Relaxed surfaces of PtAu3Sc4 (Im-3m)

Miller indices refer to the conventional cell with roughly a = 6.7 Å. A slab's termination, or an adsorbate's site, needn't be the most stable one. Unless it was free, the lattice is the bulk crystal's, which may come from another functional.

A (110) slab (9 Au, 3 Pt and 12 Sc atoms), relaxed in r2SCAN with the first 8 atoms held:
24
Lattice="5.816 0 0 -1.9387 5.4834 0 0 0 26.7719" pbc="T T F"
Sc 0.969 1.371 12.199
Au 3.877 1.371 12.199
Au 0 4.113 12.199
Sc 2.908 4.113 12.199
Pt 0 0 14.573
Sc 2.908 0 14.573
Sc -0.969 2.742 14.573
Au 1.939 2.742 14.573
Sc 0.98 1.386 7.458
Sc 2.897 4.098 7.458
Au 3.902 1.353 7.604
Au -0.025 4.13 7.604
Pt 1.939 2.742 9.662
Au 0 0 9.83
Sc 2.908 0 9.829
Sc -0.969 2.742 9.829
Sc 0.973 1.376 16.931
Sc 2.904 4.107 16.931
Au 3.913 1.345 17
Au -0.036 4.138 17
Pt 1.939 2.742 18.996
Au 0 0 19.186
Sc 2.908 0 19.356
Sc -0.969 2.742 19.356

A (211) slab (12 Au, 4 Pt and 16 Sc atoms), relaxed in r2SCAN:
32
Lattice="5.816 0 0 0 9.4975 0 0 0 25.8668" pbc="T T F"
Sc 3.108 7.249 7.562
Au 0.182 7.108 7.757
Sc 1.052 0.041 8.831
Sc 1.063 4.666 8.861
Au 3.989 4.947 8.966
Pt 3.908 9.258 9.134
Sc 4.632 2.313 9.9
Au 1.712 2.357 10.245
Au 2.029 7.023 10.165
Sc 4.95 7.132 10.35
Au 0.001 0.139 11.535
Pt 0.198 4.83 11.524
Sc 2.978 4.728 11.584
Sc 2.862 9.457 11.608
Au 3.926 2.319 12.692
Sc 0.939 2.424 12.927
Sc 1 7.173 12.94
Au 3.829 7.067 13.175
Pt 1.741 0.082 14.343
Sc 4.893 4.708 14.259
Au 1.937 4.888 14.332
Sc 4.777 9.477 14.283
Sc 2.805 2.384 15.517
Au 0.227 7.105 15.622
Au 5.726 2.275 15.702
Sc 3.122 7.062 15.967
Pt 3.846 4.509 16.733
Au 3.766 0.198 16.901
Sc 0.886 4.789 17.036
Sc 0.876 9.415 17.006
Au 1.757 2.36 18.11
Sc 4.647 2.5 18.305

A (321) slab (18 Au, 6 Pt and 24 Sc atoms), relaxed in r2SCAN with the first 16 atoms held:
48
Lattice="5.816 0 0 -1.9387 14.5077 0 0 0 24.7718" pbc="T T F"
Pt 1.939 4.145 11.04
Sc 4.847 4.145 11.04
Sc 0.969 11.399 11.04
Au 3.877 11.399 11.04
Au 0 1.554 11.937
Sc 2.908 1.554 11.937
Sc -0.969 8.808 11.937
Au 1.939 8.808 11.937
Au 0 6.218 12.835
Sc 2.908 6.218 12.835
Sc -0.969 13.471 12.835
Pt 1.939 13.471 12.835
Sc 0.969 3.627 13.732
Au 3.877 3.627 13.732
Au 0 10.881 13.732
Sc 2.908 10.881 13.732
Sc 3.006 0.023 7.526
Au 2.106 7.136 7.647
Sc -0.776 7.465 7.588
Pt -1.79 14.314 7.818
Sc -0.866 11.814 8.329
Sc 2.975 4.598 8.407
Au 0.057 4.829 8.513
Au 2.008 12.034 8.49
Sc 0.82 2.082 9.106
Sc 2.801 9.372 9.155
Au 3.676 2.052 9.272
Pt -0.16 9.315 9.428
Au 3.989 6.736 10.106
Sc 1.055 6.746 10.185
Au 0.146 13.965 10.172
Sc 2.995 13.993 10.179
Au 1.839 1.033 14.619
Sc 4.755 1.011 14.573
Sc 0.87 8.256 14.612
Pt 3.682 8.409 14.67
Au 2.166 5.715 15.485
Au 4.017 12.995 15.5
Sc 1.06 12.936 15.585
Sc 5.018 5.577 15.701
Pt -0.074 2.917 16.116
Au 1.804 10.256 16.26
Sc 2.788 3.181 16.444
Sc -1.11 10.398 16.396
Au 3.709 0.656 17.119
Au -0.097 7.894 17.136
Sc 0.793 0.586 17.242
Sc 2.841 7.74 17.176

A (111) slab (18 Au, 6 Pt and 24 Sc atoms), relaxed in r2SCAN with the first 20 atoms held:
48
Lattice="9.4975 0 0 4.7488 8.2251 0 0 0 26.5321" pbc="T T F"
Au 2.374 1.371 11.327
Au 7.123 1.371 11.327
Au 4.749 5.483 11.327
Pt 9.498 5.483 11.327
Sc 4.749 2.742 12.297
Sc 9.498 2.742 12.297
Sc 7.123 6.854 12.297
Sc 11.872 6.854 12.297
Pt 0 0 13.266
Au 4.749 0 13.266
Au 2.374 4.113 13.266
Au 7.123 4.113 13.266
Sc 2.374 1.371 14.235
Sc 7.123 1.371 14.235
Sc 4.749 5.483 14.235
Sc 9.498 5.483 14.235
Pt 4.749 2.742 15.205
Au 9.498 2.742 15.205
Au 7.123 6.854 15.205
Au 11.872 6.854 15.205
Au 7.138 4.121 7.772
Pt 0.033 0.019 7.994
Sc 7.14 1.346 8.426
Sc 4.736 5.511 8.426
Sc 2.418 1.396 8.481
Sc 9.514 5.493 8.581
Au 9.565 2.786 9.388
Au 11.827 6.828 9.399
Au 7.195 6.891 9.388
Pt 4.711 2.72 9.567
Sc 4.761 0.024 10.346
Sc 2.401 4.111 10.346
Sc 7.11 4.105 10.389
Sc 0.003 0.002 10.453
Sc 4.743 0.036 16.145
Sc 2.403 4.09 16.145
Sc 7.097 4.097 16.147
Sc 0 0 16.162
Pt 9.459 5.461 16.935
Au 2.308 1.333 17.13
Au 7.194 1.387 17.112
Au 4.799 5.537 17.112
Sc 4.812 2.778 18.036
Sc 9.441 2.924 18.035
Sc 7.252 6.714 18.035
Sc 11.736 6.776 18.084
Au 4.725 0.059 18.791
Au 2.414 4.063 18.791
